Relaxed structures from a DFT study of Co on Al's site in ScAl7N8 (Cm)

They can include metastable forms and reference structures, such as a clean host or a free molecule. Learned potentials proposed many of the starting structures, and made any amorphous part.

A periodic cell (Al27CoN32Sc4, charge +1, atomic moments summing to 0.9 μB), relaxed in r2SCAN:
64
Lattice="-5.0116 6.3218 5.4805 5.0116 6.3218 -5.4805 -5.0257 6.3218 -5.484" pbc="T T T"
Al 0.012 11.05 -8.216
N -0.631 9.483 -7.419
Al -2.517 9.468 -7.323
Al -2.436 12.636 -7.295
N -0.528 12.636 -7.302
N 1.89 6.314 -5.474
Al -4.997 9.463 -5.459
N -3.023 9.459 -5.459
Sc -0.021 9.457 -5.486
N 2.044 9.474 -5.485
N -2.955 12.638 -5.477
Al -4.998 15.809 -5.459
N -3.024 15.815 -5.461
Sc -5.032 12.636 -5.449
N -0.57 7.733 -4.456
Al -2.492 7.864 -4.529
Al 2.524 7.923 -4.525
N -5.628 7.962 -4.508
N -5.616 10.941 -4.499
Al -2.466 11.069 -4.541
N -0.581 11.137 -4.5
Al -2.465 14.206 -4.541
N -5.616 14.33 -4.498
N -5.627 17.31 -4.508
Al -4.973 11.007 -2.757
Al -4.974 14.265 -2.756
N -3.083 4.728 -2.729
N 1.944 4.748 -2.71
Al 0.052 4.771 -2.677
Al -5 7.9 -2.735
N -3.083 7.901 -2.73
Al 0.052 7.857 -2.677
N 1.944 7.881 -2.711
N -3.079 11.03 -2.735
Al 0.017 11.076 -2.734
N -3.079 14.242 -2.735
N -0.628 6.314 -1.899
N -5.642 9.468 -1.939
N -5.515 12.636 -1.875
Al -2.553 12.636 -1.87
N -0.663 12.637 -1.926
Al -2.446 3.159 -1.828
N -0.526 3.158 -1.83
Al -2.515 6.315 -1.828
Al -7.527 9.483 -1.843
Al -2.445 9.469 -1.828
N -0.525 9.47 -1.831
Al -7.458 12.636 -1.847
Al -4.98 6.314 0.024
N -3.033 6.314 0.021
Sc -5.032 9.493 -0.005
N -2.968 9.476 -0.004
Sc -10.001 12.636 -0.021
N -7.929 12.636 -0.017
Co -5.048 12.635 0
Al -2.476 4.719 0.942
Al -2.476 7.91 0.942
N -5.592 7.813 0.98
Al -2.487 11.026 0.956
Al -7.503 11.085 0.952
N -5.582 11.216 1.025
Al -4.994 7.876 2.746
N -3.078 4.751 2.759
N -3.077 7.878 2.76

A periodic cell (Al27CoN32Sc4, charge +1, atomic moments summing to 2.7 μB), relaxed in r2SCAN:
64
Lattice="-5.0116 6.3218 5.4805 5.0116 6.3218 -5.4805 -5.0257 6.3218 -5.484" pbc="T T T"
Al 0.013 11.05 -8.209
N -0.629 9.481 -7.413
Al -2.514 9.476 -7.326
Al -2.438 12.642 -7.303
N -0.529 12.641 -7.305
Co 0.019 6.326 -5.468
N 1.983 6.361 -5.484
Al -4.986 9.477 -5.463
N -3.014 9.465 -5.462
Sc -0.016 9.451 -5.483
N 2.048 9.486 -5.485
Sc -5.031 12.641 -5.462
N -2.954 12.64 -5.483
Al -4.996 15.808 -5.46
N -3.035 15.809 -5.47
Al -2.515 7.858 -4.53
Al 2.556 7.943 -4.531
N -5.603 7.992 -4.498
N -5.611 10.954 -4.503
Al -2.461 11.074 -4.545
N -0.576 11.137 -4.508
Al -2.466 14.21 -4.548
N -5.616 14.327 -4.498
N -5.618 17.299 -4.499
N -0.579 7.728 -4.439
Al -4.975 11.011 -2.758
Al -4.976 14.259 -2.751
N -3.09 4.73 -2.721
Al 0.041 4.772 -2.695
N 1.938 4.755 -2.725
Al -4.993 7.908 -2.731
N -3.08 7.91 -2.723
Al 0.06 7.871 -2.671
N 1.949 7.889 -2.719
N -3.075 11.043 -2.735
Al 0.029 11.078 -2.742
N -3.078 14.245 -2.739
N -0.638 12.642 -1.952
N -0.631 6.319 -1.917
N -5.64 9.473 -1.937
N -5.523 12.623 -1.862
Al -2.519 12.649 -1.88
Al -2.445 3.163 -1.828
N -0.521 3.16 -1.833
Al -2.52 6.319 -1.831
Al -7.525 9.485 -1.845
Al -2.447 9.48 -1.826
N -0.526 9.478 -1.831
Al -7.468 12.633 -1.833
Al -4.979 6.32 0.021
N -3.03 6.323 0.019
Sc -5.045 9.516 -0.002
N -2.973 9.492 -0.002
N -7.977 12.638 -0.013
Sc -0.012 12.646 -0.017
Al -2.472 4.728 0.939
Al -2.475 7.919 0.94
Al -2.473 11.04 0.948
Al -7.542 11.081 0.948
N -5.591 7.822 0.972
N -5.646 11.222 1.02
Al -4.982 7.883 2.736
N -3.071 4.751 2.756
N -3.066 7.882 2.759

A periodic cell (Al27CoN32Sc4, charge +1, atomic moments summing to 4.4 μB), relaxed in r2SCAN:
64
Lattice="-5.0116 6.3218 5.4805 5.0116 6.3218 -5.4805 -5.0257 6.3218 -5.484" pbc="T T T"
Al 0.023 11.049 -8.212
N -0.633 9.487 -7.416
Al -2.518 9.476 -7.322
Al -2.44 12.642 -7.304
N -0.528 12.642 -7.309
Co 0.05 6.321 -5.467
N 2.005 6.318 -5.462
Al -4.992 9.481 -5.457
N -3.03 9.477 -5.465
Sc -0.021 9.474 -5.485
N 2.048 9.479 -5.484
N -2.962 12.644 -5.485
Al -4.99 15.803 -5.46
N -3.029 15.808 -5.466
N -0.599 7.769 -4.478
Al -2.519 7.878 -4.539
Al 2.557 7.942 -4.521
N -5.606 7.995 -4.494
N -5.613 10.965 -4.497
Al -2.469 11.079 -4.544
N -0.585 11.148 -4.5
Al -2.468 14.208 -4.543
N -5.612 14.32 -4.498
N -5.604 17.287 -4.494
N -3.078 4.727 -2.727
Al 0.043 4.76 -2.698
N 1.939 4.752 -2.722
Al -4.99 7.913 -2.732
N -3.079 7.914 -2.726
Al 0.044 7.879 -2.7
N 1.939 7.889 -2.722
Al -4.983 11.019 -2.749
N -3.082 11.044 -2.73
Al 0.029 11.079 -2.739
N -3.081 14.238 -2.729
Al -4.981 14.267 -2.749
N -0.632 6.32 -1.942
N -5.645 9.476 -1.935
N -5.549 12.644 -1.85
Al -2.511 12.641 -1.877
N -0.634 12.643 -1.947
Al -2.442 3.161 -1.827
N -0.523 3.159 -1.826
Al -2.519 6.321 -1.838
Al -7.53 9.487 -1.843
Al -2.442 9.48 -1.825
N -0.523 9.48 -1.829
Al -7.485 12.642 -1.83
Al -4.983 6.32 0.022
N -3.033 6.319 0.014
Sc -0.011 6.32 0.005
Sc -5.032 9.489 -0.005
N -2.962 9.481 -0.002
N -7.984 12.643 -0.007
Sc -0.019 12.641 -0.006
Al -2.472 4.727 0.94
Al -2.471 7.91 0.941
Al -7.528 11.085 0.941
N -5.596 7.814 0.98
Al -2.452 11.018 0.96
N -5.609 11.192 1.004
Al -4.982 7.884 2.741
N -3.073 4.754 2.756
N -3.072 7.888 2.756

A periodic cell (Al27CoN32Sc4, charge +3, atomic moments summing to 0.9 μB), relaxed in r2SCAN:
64
Lattice="-5.0116 6.3218 5.4805 5.0116 6.3218 -5.4805 -5.0257 6.3218 -5.484" pbc="T T T"
Al 0.01 11.059 -8.211
N -0.632 9.501 -7.401
Al -2.518 9.476 -7.316
Al -2.431 12.643 -7.297
N -0.523 12.643 -7.304
N -2.984 6.321 -5.48
Co 0.032 6.321 -5.457
N 1.873 6.321 -5.454
Al -4.997 9.486 -5.455
N -3.022 9.472 -5.458
Sc -0.037 9.479 -5.478
N 2.028 9.494 -5.48
N -2.978 12.643 -5.487
Al -4.996 15.799 -5.454
N -3.021 15.814 -5.458
N -0.574 7.663 -4.502
Al -2.564 7.872 -4.541
N -5.63 7.992 -4.503
Al 2.539 7.98 -4.509
N -5.616 10.974 -4.474
Al -2.476 11.083 -4.546
N -0.584 11.149 -4.495
Al -2.475 14.202 -4.546
N -5.616 14.312 -4.474
N -5.63 17.294 -4.502
N -3.081 4.728 -2.737
Al 0.072 4.763 -2.669
N 1.943 4.752 -2.716
Al -5.001 7.905 -2.731
N -3.081 7.914 -2.736
Al 0.072 7.878 -2.669
N 1.943 7.891 -2.716
Al -4.966 10.979 -2.74
N -3.083 11.04 -2.727
Al 0.019 11.08 -2.73
N -3.083 14.245 -2.727
Al -4.967 14.307 -2.739
N -0.648 6.321 -1.972
N -5.643 9.463 -1.921
Al -2.532 12.643 -1.911
N -0.662 12.643 -1.93
Al -2.452 3.17 -1.822
N -0.528 3.173 -1.835
Al -2.545 6.321 -1.844
Al -7.529 9.488 -1.835
Al -2.451 9.472 -1.823
N -0.527 9.469 -1.834
Al -7.522 12.642 -1.81
N -5.504 12.643 -1.736
Al -4.978 6.321 0.022
N -3.02 6.321 0.014
Sc -0.032 6.321 0.006
Sc -5.048 9.484 0.003
N -2.982 9.47 0
Sc -0.02 12.643 -0.005
Al -2.483 4.735 0.949
Al -2.483 7.907 0.95
Al -7.575 11.092 0.939
N -5.595 7.814 0.986
Al -2.472 10.984 0.972
N -5.585 11.301 0.979
N -3.069 4.762 2.772
Al -4.992 7.884 2.75
N -3.069 7.88 2.772

A periodic cell (Al27CoN32Sc4, charge +3, atomic moments summing to 2.7 μB), relaxed in r2SCAN:
64
Lattice="-5.0116 6.3218 5.4805 5.0116 6.3218 -5.4805 -5.0257 6.3218 -5.484" pbc="T T T"
Al 0.011 11.063 -8.206
N -0.636 9.497 -7.412
Al -2.523 9.471 -7.319
Al -2.437 12.643 -7.289
N -0.53 12.643 -7.301
N -2.96 6.321 -5.482
Co 0.023 6.321 -5.475
Al -4.998 9.475 -5.458
N -3.013 9.46 -5.456
Sc -0.047 9.466 -5.484
N 2.021 9.483 -5.483
Sc -5.047 12.643 -5.457
N -2.971 12.643 -5.479
Al -4.998 15.811 -5.458
N -3.013 15.826 -5.456
N -0.562 7.667 -4.464
Al -2.555 7.866 -4.525
N -5.63 7.98 -4.5
Al 2.539 7.98 -4.5
N -5.622 10.954 -4.491
Al -2.469 11.079 -4.548
N -0.581 11.143 -4.498
Al -2.468 14.207 -4.548
N -5.622 14.331 -4.491
N -5.63 17.305 -4.5
Al -4.967 10.986 -2.762
Al -4.967 14.299 -2.762
N -3.082 4.73 -2.726
N 1.935 4.754 -2.712
Al -5 7.901 -2.726
N -3.082 7.912 -2.726
N 1.935 7.888 -2.712
N -3.083 11.039 -2.737
Al 0.019 11.08 -2.735
N -3.083 14.247 -2.737
Al 0.055 4.77 -2.646
Al 0.055 7.872 -2.646
N -0.648 6.321 -1.927
N -5.647 9.467 -1.932
Al -2.535 12.643 -1.919
N -0.662 12.643 -1.933
Al -2.455 3.163 -1.823
N -0.53 3.165 -1.831
Al -2.539 6.321 -1.826
Al -7.533 9.493 -1.839
Al -2.454 9.479 -1.823
N -0.529 9.477 -1.831
Al -7.504 12.643 -1.821
N -5.498 12.643 -1.798
Al -4.981 6.321 0.024
N -3.032 6.321 0.02
Sc -5.058 9.497 -0.003
N -2.99 9.481 -0.002
N -3.127 12.643 -0.002
Sc -0.002 12.643 -0.014
Al -2.487 4.732 0.944
Al -2.487 7.909 0.943
N -5.593 7.821 0.983
Al -2.473 10.983 0.981
Al -7.567 11.098 0.956
N -5.574 11.296 1.016
Al -4.993 7.884 2.746
N -3.069 4.762 2.768
N -3.069 7.879 2.767

A periodic cell (Al27CoN32Sc4, atomic moments summing to 3.6 μB), relaxed in r2SCAN:
64
Lattice="-5.0116 6.3218 5.4805 5.0116 6.3218 -5.4805 -5.0257 6.3218 -5.484" pbc="T T T"
Al 0.027 11.027 -8.218
N -0.637 9.472 -7.423
Al -2.518 9.482 -7.328
Al -2.447 12.64 -7.307
N -0.532 12.582 -7.268
Al -2.55 15.81 -7.33
Sc -5.036 6.338 -5.464
N -2.959 6.324 -5.483
Al 0.03 6.32 -5.46
N 1.982 6.323 -5.464
Al -4.983 9.507 -5.469
N -3.035 9.485 -5.468
Sc -0.022 9.49 -5.485
N 2.05 9.492 -5.485
N -2.957 12.645 -5.48
Al -4.991 15.809 -5.454
N -3.038 15.804 -5.466
N -0.579 7.807 -4.5
Al -2.462 7.886 -4.544
Al 2.522 7.925 -4.535
N -5.635 8.034 -4.521
N -5.607 10.983 -4.502
Al -2.47 11.08 -4.534
N -0.593 11.155 -4.476
Al -2.471 14.21 -4.537
N -5.608 14.321 -4.496
N -5.609 17.294 -4.495
N -3.077 4.723 -2.731
Al 0.031 4.757 -2.744
N 1.939 4.754 -2.726
Co -4.996 7.916 -2.724
N -3.019 7.912 -2.724
Al 0.02 7.881 -2.734
N 1.931 7.885 -2.721
Al -4.984 11.068 -2.748
N -3.08 11.052 -2.721
Al 0.025 11.087 -2.722
Al -4.988 14.24 -2.737
N -3.079 14.237 -2.725
N -5.683 9.528 -1.959
N -0.626 6.313 -1.944
N -0.624 12.65 -1.924
Al -2.439 3.161 -1.825
N -0.522 3.165 -1.829
Al -2.509 6.31 -1.838
Al -2.432 9.486 -1.822
N -0.515 9.484 -1.818
Al -7.462 12.645 -1.828
N -5.544 12.65 -1.826
Al -2.508 12.647 -1.838
Al -4.981 6.314 0.044
N -3.03 6.323 0.018
Sc -0.004 6.331 -0.009
Sc -5.029 9.475 -0.026
N -2.954 9.485 -0.003
Al -2.466 4.729 0.944
Al -2.465 7.919 0.943
Al -2.468 11.048 0.943
Al -7.479 11.078 0.938
N -5.6 7.811 0.989
N -5.595 11.149 0.975
Al -4.983 7.888 2.748
N -3.083 4.764 2.753
N -3.075 7.889 2.755

A periodic cell (Al27CoN32Sc4, charge +2), relaxed in r2SCAN:
64
Lattice="-5.0116 6.3218 5.4805 5.0116 6.3218 -5.4805 -5.0257 6.3218 -5.484" pbc="T T T"
Al 0.053 11.021 -8.265
N -0.628 9.509 -7.423
Al -2.513 9.494 -7.333
Al -2.488 12.662 -7.323
N -0.503 12.713 -7.348
Al -2.589 15.794 -7.344
Al 0.035 6.325 -5.454
N 2.007 6.34 -5.461
Sc 4.998 6.327 -5.482
N -3.028 9.497 -5.469
Sc -0.002 9.492 -5.487
N 2.088 9.479 -5.474
Al -4.947 9.551 -5.471
N -2.935 12.658 -5.5
Al -4.985 15.807 -5.471
N -3.011 15.811 -5.488
Al -2.476 7.891 -4.595
Al -2.45 11.096 -4.552
N -0.607 7.813 -4.5
Al 2.486 7.923 -4.515
N -5.598 10.994 -4.503
N -0.571 11.178 -4.513
Al -2.463 14.219 -4.536
N -5.597 14.33 -4.498
N -5.602 17.298 -4.52
N -5.591 8.045 -4.399
Al -4.944 11.099 -2.782
N -3.073 4.72 -2.733
Al 0.026 4.764 -2.736
N 1.944 4.771 -2.724
Co -5.002 7.936 -2.744
N -3.152 7.92 -2.734
Al 0.002 7.887 -2.744
N 1.905 7.889 -2.726
N -3.064 11.064 -2.735
Al 0.032 11.091 -2.743
N -3.075 14.243 -2.73
Al -4.98 14.251 -2.739
N -0.661 6.334 -1.954
N -5.629 9.422 -2.033
N -0.609 12.651 -1.932
Al -2.429 3.152 -1.826
N -0.511 3.161 -1.804
Al -2.531 6.285 -1.823
Al -2.439 9.533 -1.805
N -0.535 9.484 -1.839
Al -7.459 12.647 -1.832
N -5.535 12.631 -1.821
Al -2.496 12.662 -1.846
N -3.027 6.33 0.018
Sc 0.001 6.35 -0.02
Sc -5.03 9.484 -0.008
N -2.966 9.492 -0.002
N -7.987 12.644 -0.01
Al -4.95 6.357 0.066
Al -2.456 4.736 0.943
Al -2.455 7.929 0.948
Al -7.474 11.084 0.932
Al -2.467 11.054 0.942
N -5.587 7.836 0.999
N -5.587 11.151 0.978
N -3.061 4.751 2.753
Al -4.959 7.895 2.755
N -3.056 7.896 2.758

A periodic cell (Al27CoN32Sc4, charge +2, atomic moments summing to 1.8 μB), relaxed in r2SCAN:
64
Lattice="-5.0116 6.3218 5.4805 5.0116 6.3218 -5.4805 -5.0257 6.3218 -5.484" pbc="T T T"
Sc -0.039 12.659 -10.933
Al 0.044 10.995 -8.244
N -0.633 9.479 -7.417
Al -2.514 9.482 -7.332
Al -2.473 12.644 -7.312
N -0.478 12.642 -7.301
Al -2.588 15.795 -7.347
Al 0.033 6.318 -5.45
N 2.009 6.339 -5.452
N -3.029 9.492 -5.466
Sc -0.018 9.484 -5.48
N 2.07 9.479 -5.475
Al -4.952 9.556 -5.479
N -2.933 12.648 -5.493
Al -4.986 15.802 -5.465
N -3.008 15.802 -5.488
Al -2.484 7.883 -4.589
N -0.615 7.802 -4.489
Al 2.483 7.931 -4.514
N -5.605 10.996 -4.504
Al -2.451 11.085 -4.539
N -0.576 11.16 -4.483
Al -2.463 14.211 -4.53
N -5.599 14.321 -4.498
N -5.606 17.29 -4.509
N -5.596 8.096 -4.409
Al -4.954 11.106 -2.779
N -3.078 4.706 -2.734
Al 0.021 4.753 -2.745
N 1.944 4.765 -2.719
Co -5.021 7.901 -2.722
N -3.156 7.901 -2.723
Al 0.004 7.876 -2.737
N 1.915 7.878 -2.718
N -3.069 11.062 -2.726
Al 0.025 11.085 -2.719
Al -4.985 14.237 -2.736
N -3.078 14.232 -2.727
N -5.638 9.458 -2.068
N -0.666 6.32 -1.955
N -0.609 12.65 -1.908
Al -2.434 3.144 -1.823
N -0.516 3.159 -1.808
Al -2.535 6.265 -1.815
Al -2.448 9.525 -1.798
N -0.541 9.47 -1.83
Al -7.466 12.642 -1.826
N -5.541 12.63 -1.812
Al -2.495 12.657 -1.836
N -3.029 6.322 0.024
Sc 0.001 6.346 -0.024
Sc -5.045 9.463 -0.028
N -2.978 9.483 0.002
N -7.997 12.637 -0.004
Al -4.957 6.325 0.08
Al -2.467 4.729 0.948
Al -2.473 11.043 0.946
Al -7.478 11.077 0.934
N -5.588 7.821 1.001
Al -2.459 7.922 0.951
N -5.588 11.136 0.968
N -3.071 4.749 2.758
Al -4.964 7.89 2.759
N -3.062 7.888 2.76

A periodic cell (Al27CoN32Sc4, charge +2, atomic moments summing to 3.6 μB), relaxed in r2SCAN:
64
Lattice="-5.0116 6.3218 5.4805 5.0116 6.3218 -5.4805 -5.0257 6.3218 -5.484" pbc="T T T"
Al 0.039 11.003 -8.242
N -0.638 9.482 -7.42
Al -2.521 9.478 -7.333
Al -2.485 12.637 -7.321
N -0.526 12.641 -7.326
Al -2.599 15.796 -7.349
N -2.985 6.322 -5.475
Al 0.034 6.312 -5.451
N 2.002 6.328 -5.457
Sc 4.982 6.331 -5.454
Al -4.966 9.545 -5.472
N -3.039 9.487 -5.461
Sc -0.019 9.485 -5.483
N 2.062 9.481 -5.475
N -2.934 12.648 -5.492
Al -4.982 15.801 -5.465
N -3.003 15.804 -5.486
Al -2.466 7.89 -4.579
N -0.598 7.801 -4.493
Al 2.466 7.921 -4.523
N -5.61 10.986 -4.497
Al -2.455 11.084 -4.539
N -0.579 11.163 -4.491
Al -2.464 14.211 -4.531
N -5.598 14.319 -4.499
N -5.605 17.286 -4.509
N -5.638 8.062 -4.409
Al -4.953 11.109 -2.775
N -3.08 4.718 -2.728
Al 0.025 4.75 -2.738
N 1.937 4.753 -2.725
Co -4.985 7.917 -2.727
N -3.09 7.927 -2.7
Al 0.004 7.879 -2.733
N 1.912 7.88 -2.722
N -3.069 11.06 -2.726
Al 0.03 11.089 -2.726
Al -4.988 14.241 -2.735
N -3.08 14.235 -2.726
N -5.632 9.461 -2.056
N -0.646 6.316 -1.947
N -0.612 12.646 -1.913
Al -2.441 3.15 -1.822
N -0.522 3.151 -1.806
Al -2.515 6.28 -1.815
Al -2.423 9.527 -1.798
N -0.521 9.482 -1.826
Al -7.469 12.644 -1.823
N -5.544 12.63 -1.812
Al -2.497 12.656 -1.839
N -3.032 6.324 0.019
Sc 0.004 6.338 -0.018
Sc -5.04 9.47 -0.018
N -2.974 9.483 -0.001
Al -4.961 6.328 0.063
Al -2.471 4.732 0.945
Al -2.46 7.922 0.948
Al -2.473 11.038 0.946
Al -7.478 11.081 0.94
N -5.588 7.821 0.997
N -5.591 11.138 0.977
N -3.069 4.753 2.756
Al -4.966 7.883 2.76
N -3.064 7.885 2.758

A periodic cell (Al27CoN32Sc4, charge +4), relaxed in r2SCAN:
64
Lattice="-5.0116 6.3218 5.4805 5.0116 6.3218 -5.4805 -5.0257 6.3218 -5.484" pbc="T T T"
Al 0.068 10.94 -8.28
N -0.629 9.474 -7.411
Al -2.73 15.747 -7.372
Al -2.508 9.457 -7.334
Al -2.524 12.606 -7.306
N -0.456 12.614 -7.29
N -3.04 6.315 -5.465
Sc -0.009 9.509 -5.48
Al -4.914 9.669 -5.491
N -2.916 12.636 -5.483
Al -4.963 15.829 -5.46
N -2.972 15.788 -5.508
N 2.047 6.342 -5.433
Sc -5.115 6.462 -5.382
N -3.027 9.47 -5.444
N 2.09 9.47 -5.444
Al -2.428 7.858 -4.617
N -0.567 7.786 -4.521
Al 2.33 7.923 -4.458
N -5.597 11.083 -4.549
Al -2.441 11.083 -4.526
N -0.575 11.172 -4.457
Al -2.449 14.204 -4.522
N -5.607 14.368 -4.488
N -5.59 17.343 -4.539
N -5.74 8.491 -3.893
Al -4.921 11.157 -2.855
Al 0.031 4.703 -2.771
N -3.061 4.661 -2.734
N 1.949 4.73 -2.723
Al -0.048 7.846 -2.741
N 1.836 7.819 -2.682
N -3.033 7.858 -2.707
N -3.062 11.032 -2.704
Al 0.036 11.096 -2.695
Al -4.984 14.221 -2.73
N -3.071 14.207 -2.722
Co -4.774 7.678 -2.611
N -5.759 9.243 -2.613
N -0.655 6.272 -1.976
N -0.584 12.655 -1.857
Al -2.427 3.105 -1.807
N -0.509 3.128 -1.771
Al -2.488 6.167 -1.777
Al -2.397 9.523 -1.771
N -0.505 9.461 -1.823
Al -7.484 12.623 -1.814
N -5.546 12.586 -1.812
Al -2.478 12.649 -1.823
Sc -5.104 9.447 -0.173
N -3.026 6.317 0.028
Sc 0.018 6.426 -0.048
N -3.026 9.481 -0.015
Al -4.955 12.605 0.014
Al -4.938 6.336 0.137
Al -2.478 11.026 0.942
Al -7.475 11.066 0.925
N -5.571 11.079 0.927
Al -2.464 4.75 0.951
N -5.563 7.869 0.985
Al -2.472 7.931 0.952
N -3.059 4.731 2.756
Al -4.942 7.89 2.765
N -3.051 7.868 2.764

A periodic cell (Al27CoN32Sc4, charge +4, atomic moments summing to 1.6 μB), relaxed in r2SCAN:
64
Lattice="-5.0116 6.3218 5.4805 5.0116 6.3218 -5.4805 -5.0257 6.3218 -5.484" pbc="T T T"
Al 0.055 11.006 -8.274
N -0.631 9.503 -7.429
Al -2.52 9.487 -7.334
Al -2.515 12.657 -7.324
N -0.495 12.73 -7.349
Al -2.62 15.782 -7.339
N 2.019 6.332 -5.457
Sc 4.977 6.328 -5.464
Al -4.93 9.547 -5.481
N -3.019 9.487 -5.467
Sc -0.027 9.496 -5.484
N 2.073 9.466 -5.471
N -2.935 12.645 -5.498
Al -4.985 15.798 -5.468
N -2.994 15.801 -5.482
Al 0.03 6.32 -5.449
Al -2.477 7.875 -4.612
N -0.612 7.81 -4.498
Al 2.447 7.915 -4.508
N -5.604 10.958 -4.486
Al -2.459 11.081 -4.544
N -0.577 11.188 -4.495
Al -2.468 14.208 -4.529
N -5.593 14.321 -4.492
N -5.607 17.285 -4.521
N -5.589 8.063 -4.359
Al -4.932 11.104 -2.774
N -3.078 4.709 -2.73
Al 0.02 4.754 -2.736
N 1.944 4.763 -2.718
Co -4.991 7.922 -2.733
N -3.182 7.921 -2.735
Al -0.008 7.881 -2.739
N 1.894 7.882 -2.72
N -3.058 11.059 -2.726
Al 0.029 11.082 -2.721
Al -4.981 14.24 -2.732
N -3.076 14.232 -2.727
N -5.619 9.404 -2.062
N -0.667 6.323 -1.949
N -0.606 12.645 -1.92
Al -2.438 3.14 -1.82
N -0.508 3.152 -1.793
Al -2.529 6.253 -1.808
Al -2.438 9.542 -1.781
N -0.538 9.474 -1.831
Al -7.473 12.633 -1.826
N -5.533 12.62 -1.814
Al -2.494 12.659 -1.841
N -3.02 6.315 0.024
Sc -0.015 6.332 -0.014
Sc -5.053 9.475 -0.01
N -2.976 9.481 0.008
N -8.002 12.633 -0.007
Al -4.942 6.357 0.086
Al -2.462 7.921 0.948
Al -2.478 11.043 0.949
Al -7.48 11.084 0.938
Al -2.469 4.713 0.954
N -5.587 7.831 1.012
N -5.587 11.146 0.98
N -3.062 4.739 2.759
Al -4.96 7.887 2.764
N -3.048 7.886 2.76

A periodic cell (Al27CoN32Sc4, charge -2, atomic moments summing to 2 μB), relaxed in r2SCAN:
64
Lattice="-5.0116 6.3218 5.4805 5.0116 6.3218 -5.4805 -5.0257 6.3218 -5.484" pbc="T T T"
Al 0.021 11.016 -8.213
N -0.643 9.445 -7.435
Al -2.52 9.485 -7.334
Al -2.441 12.631 -7.305
Al -2.554 15.826 -7.325
N -0.59 12.44 -7.221
N 1.973 6.32 -5.464
N -3.026 9.492 -5.477
Sc -0.026 9.514 -5.495
N 2.044 9.502 -5.483
N -2.986 12.649 -5.472
Al -5.008 15.817 -5.455
N -3.07 15.801 -5.453
Sc -5.021 6.356 -5.432
Al -4.992 9.479 -5.446
N -5.633 8.016 -4.557
N -0.553 7.814 -4.532
Al -2.448 7.893 -4.536
Al 2.563 7.929 -4.526
N -5.605 10.992 -4.517
Al -2.471 11.089 -4.535
N -0.598 11.166 -4.463
Al -2.481 14.21 -4.537
N -5.609 14.319 -4.5
N -5.616 17.291 -4.486
Al 0.026 4.743 -2.768
Al -4.995 11.071 -2.75
N -3.074 4.719 -2.739
N 1.924 4.743 -2.736
N -2.886 7.921 -2.744
Al 0.001 7.882 -2.748
N 1.919 7.887 -2.717
N -3.081 11.062 -2.721
Al 0.016 11.1 -2.719
Al -4.985 14.237 -2.746
N -3.08 14.242 -2.716
Co -4.97 7.916 -2.487
N -0.613 6.295 -1.962
Al -2.519 6.341 -1.863
N -5.756 9.664 -1.922
N -0.626 12.653 -1.906
Al -2.435 3.169 -1.82
N -0.524 3.169 -1.83
Al -2.436 9.466 -1.839
N -0.499 9.498 -1.818
Al -7.458 12.646 -1.834
Al -2.503 12.648 -1.827
N -5.544 12.674 -1.845
Sc -5.006 9.398 -0.106
Al -4.987 6.34 0
N -3.013 6.323 0.015
Sc -0.02 6.328 -0.028
N -2.913 9.49 -0.005
N -7.944 12.648 -0.011
Al -4.986 12.625 0.007
Al -2.464 4.736 0.945
Al -2.464 7.921 0.933
Al -2.47 11.049 0.94
Al -7.458 11.07 0.924
N -5.629 7.789 1.018
N -5.583 11.124 0.953
N -3.105 4.785 2.743
N -3.084 7.892 2.749
Al -4.997 7.886 2.754

A periodic cell (Al27CoN32Sc4, charge -4), relaxed in r2SCAN:
64
Lattice="-5.0116 6.3218 5.4805 5.0116 6.3218 -5.4805 -5.0257 6.3218 -5.484" pbc="T T T"
Al 0.029 11.05 -8.204
N -0.613 9.421 -7.517
Al -2.48 9.505 -7.39
Al -2.417 12.647 -7.307
Al -2.548 15.776 -7.344
N -0.597 12.393 -7.139
N -2.844 9.594 -5.551
Sc -0.213 9.533 -5.512
N 1.867 9.543 -5.514
N -2.969 12.674 -5.454
Al -4.995 15.841 -5.435
N -3.06 15.786 -5.447
Sc -4.946 6.476 -5.262
Al -4.893 9.413 -5.246
N -0.585 7.8 -4.539
Al -2.6 7.891 -4.504
Al 2.305 7.931 -4.538
N -5.648 11.003 -4.53
Al -2.434 11.132 -4.516
Al -2.457 14.219 -4.523
N -5.6 14.314 -4.521
N -5.615 17.321 -4.486
N -0.58 11.197 -4.374
Co -4.61 8.162 -3.254
N 1.93 4.761 -2.759
Al -4.963 10.917 -2.793
Al -4.963 14.199 -2.762
N -3.057 4.705 -2.739
Al 0.037 4.713 -2.743
Al -0.134 7.88 -2.727
N 1.807 7.869 -2.685
N -3.044 11.094 -2.708
N -3.054 14.236 -2.71
N -2.702 7.929 -2.621
Al 0.039 11.13 -2.645
N -0.62 6.246 -1.934
N -5.742 9.536 -1.916
Al -7.424 12.611 -1.861
N -5.521 12.616 -1.901
Al -2.431 3.161 -1.778
N -0.505 3.161 -1.791
Al -2.516 6.304 -1.833
Al -2.412 9.511 -1.807
N -0.488 9.539 -1.773
Al -2.476 12.662 -1.786
N -0.592 12.679 -1.823
Sc -5.009 9.414 -0.099
N -7.836 12.583 -0.062
Al -4.993 6.3 0.049
N -3.036 6.324 0.034
Sc 0.001 6.31 -0.022
N -2.922 9.501 0.013
Al -5.077 12.606 -0.017
N -3.148 12.617 0
N -0.949 1.733 0.849
Al -2.503 4.704 0.932
Al -2.455 7.92 0.929
Al -7.446 11.051 0.922
Al -2.47 11.084 0.929
N -5.598 7.8 1.024
N -5.578 11.085 0.972
N -3.091 4.754 2.741
N -3.067 7.887 2.742
Al -4.987 7.891 2.799
